Relaxed surfaces of SmTiNO2 (Pmc21)

Miller indices refer to the conventional cell with roughly a = 7.8 Å, b = 10.9 Å, c = 5.6 Å. A slab's termination, or an adsorbate's site, needn't be the most stable one. Unless it was free, the lattice is the bulk crystal's, which may come from another functional.

A (010) slab with H2O added as an adsorbate (H2N8O17Sm8Ti8), relaxed in r2SCAN with the first 28 atoms held:
43
Lattice="5.5688 0 0 0 7.7781 0 0 0 25.8819" pbc="T T F"
O 4.582 1.827 6.701
O 4.582 5.951 6.701
O 2.764 3.889 7.246
Sm 0.101 0 7.645
Sm 5.293 3.889 7.616
Ti 2.993 1.94 7.681
Ti 2.993 5.838 7.681
N 2.547 0 7.816
O 1.096 2.299 8.726
O 1.096 5.479 8.726
N 3.898 2.24 9.264
N 3.898 5.538 9.264
N 5.504 0 9.99
Sm 2.953 0 10.329
Ti 5.518 1.903 10.3
Sm 2.435 3.889 10.271
Ti 5.518 5.875 10.3
O 0.156 3.889 10.83
O 1.703 1.672 11.411
O 1.703 6.106 11.411
O 4.488 1.672 11.971
O 4.488 6.106 11.971
O 2.941 3.889 12.552
Sm 0.168 0 13.053
Ti 2.734 1.903 13.082
Sm 5.219 3.889 13.111
Ti 2.734 5.875 13.082
N 2.72 0 13.392
N 1.121 5.517 14.1
N 1.123 2.241 14.166
O 3.881 2.304 14.661
O 3.868 5.494 14.664
N 5.365 7.765 15.481
Ti 0.128 1.924 15.73
Sm 2.465 3.894 15.719
Ti 0.216 5.841 15.68
Sm 2.913 7.768 15.728
O 0.008 3.933 16.106
O 1.807 5.972 16.673
O 1.708 1.837 16.793
O 4.019 1.693 17.494
H 2.972 1.829 17.455
H 4.336 1.589 18.394

A (010) slab with H2O added as an adsorbate (H2N8O17Sm8Ti8), relaxed in r2SCAN with the first 28 atoms held:
43
Lattice="5.5688 0 0 0 7.7781 0 0 0 25.8819" pbc="T T F"
O 4.582 1.827 6.701
O 4.582 5.951 6.701
O 2.764 3.889 7.246
Sm 0.101 0 7.645
Sm 5.293 3.889 7.616
Ti 2.993 1.94 7.681
Ti 2.993 5.838 7.681
N 2.547 0 7.816
O 1.096 2.299 8.726
O 1.096 5.479 8.726
N 3.898 2.24 9.264
N 3.898 5.538 9.264
N 5.504 0 9.99
Sm 2.953 0 10.329
Ti 5.518 1.903 10.3
Sm 2.435 3.889 10.271
Ti 5.518 5.875 10.3
O 0.156 3.889 10.83
O 1.703 1.672 11.411
O 1.703 6.106 11.411
O 4.488 1.672 11.971
O 4.488 6.106 11.971
O 2.941 3.889 12.552
Sm 0.168 0 13.053
Ti 2.734 1.903 13.082
Sm 5.219 3.889 13.111
Ti 2.734 5.875 13.082
N 2.72 0 13.392
N 1.122 2.253 14.132
N 1.116 5.52 14.115
O 3.89 2.31 14.673
O 3.882 5.467 14.651
N 5.341 7.769 15.524
Sm 2.899 0.035 15.748
Ti 0.17 1.87 15.714
Ti 0.231 5.843 15.694
Sm 2.488 3.868 15.759
O 0.009 3.969 16.21
O 1.739 1.811 16.703
O 1.823 5.987 16.676
H 5.031 3.129 17.472
O 4.591 2.252 17.717
H 5.141 1.86 18.405
